Relaxed surfaces of AlPd5As2K2 (I4/mmm)

Miller indices refer to the conventional cell with roughly a = 4.1 Å, c = 24.4 Å. A slab's termination, or an adsorbate's site, needn't be the most stable one. Unless it was free, the lattice is the bulk crystal's, which may come from another functional.

A (001) slab (1 Al, 2 As, 2 K and 5 Pd atoms), relaxed in r2SCAN:
10
Lattice="4.1191 0 0 0 4.1191 0 0 0 24.68" pbc="T T F"
K 0 0 7.714
As 2.06 2.06 9.144
Pd 2.06 0 10.562
Pd 0 2.06 10.562
Al 0 0 12.34
Pd 2.06 2.06 12.34
Pd 2.06 0 14.118
Pd 0 2.06 14.118
As 2.06 2.06 15.535
K 0 0 16.966

A (100) slab (5 Al, 10 As, 10 K and 25 Pd atoms), relaxed in r2SCAN with the first 10 atoms held:
50
Lattice="4.1191 0 0 0 23.5262 0 0 0 23.7982" pbc="T T F"
Al 0 0 11.899
Pd 2.06 1.77 11.899
K 0 4.56 11.899
As 0 8.565 11.899
Pd 2.06 9.993 11.899
Pd 0 11.763 11.899
Pd 2.06 13.533 11.899
As 0 14.961 11.899
K 0 18.966 11.899
Pd 2.06 21.756 11.899
K 0 3.755 6.98
K 0 19.771 6.98
As 0 9.087 7.468
As 0 14.439 7.468
Pd 0 11.763 7.83
Pd 2.06 1.447 7.856
Pd 2.06 22.079 7.856
Al 0 0 8.043
Pd 2.06 10.054 8.04
Pd 2.06 13.472 8.04
K 2.06 7.184 9.488
K 2.06 16.343 9.488
As 2.06 3.249 9.625
As 2.06 20.278 9.625
Pd 0 1.841 9.888
Pd 0 9.92 9.875
Pd 0 13.607 9.875
Pd 0 21.685 9.888
Pd 2.06 0 10.039
Al 2.06 11.763 9.968
Pd 2.06 0 13.759
Al 2.06 11.763 13.831
Pd 0 1.841 13.911
Pd 0 9.92 13.923
Pd 0 13.607 13.923
Pd 0 21.685 13.911
As 2.06 3.249 14.173
As 2.06 20.278 14.173
K 2.06 7.184 14.311
K 2.06 16.343 14.311
Al 0 0 15.755
Pd 2.06 10.054 15.759
Pd 2.06 13.472 15.759
Pd 2.06 1.447 15.943
Pd 2.06 22.079 15.943
Pd 0 11.763 15.968
As 0 9.087 16.331
As 0 14.439 16.331
K 0 3.755 16.818
K 0 19.771 16.818

A (110) slab (4 Al, 8 As, 8 K and 20 Pd atoms), relaxed in r2SCAN with the first 20 atoms held:
40
Lattice="5.8253 0 0 -2.9126 11.7631 0 0 0 25.7542" pbc="T T F"
Pd 1.456 1.77 10.693
Pd 4.369 1.77 10.693
Pd -1.456 9.993 10.693
Pd 1.456 9.993 10.693
Pd 0 0 12.149
Al 2.913 0 12.149
As 0 3.198 12.149
K 2.913 4.56 12.149
K 0 7.203 12.149
As 2.913 8.565 12.149
Pd 1.456 1.77 13.605
Pd 4.369 1.77 13.605
Pd -1.456 9.993 13.605
Pd 1.456 9.993 13.605
Al 0 0 15.062
Pd 2.913 0 15.062
As 2.913 3.198 15.062
K 0 4.56 15.062
K 2.913 7.203 15.062
As 0 8.565 15.062
Pd 1.371 1.419 7.797
Pd 4.454 1.419 7.797
Pd -1.542 10.344 7.797
Pd 1.542 10.344 7.797
K 0 4.279 8.566
K 2.913 7.484 8.566
As 2.913 2.949 8.961
As 0 8.814 8.961
Al 0 0 9.406
Pd 2.913 0 9.421
Pd 1.455 1.823 16.499
Pd 4.37 1.823 16.499
Pd -1.458 9.94 16.499
Pd 1.458 9.94 16.499
Al 2.913 0 17.51
Pd 0 0 18.034
As 0 2.487 18.334
As 2.913 9.276 18.334
K 2.913 3.144 19.303
K 0 8.62 19.303
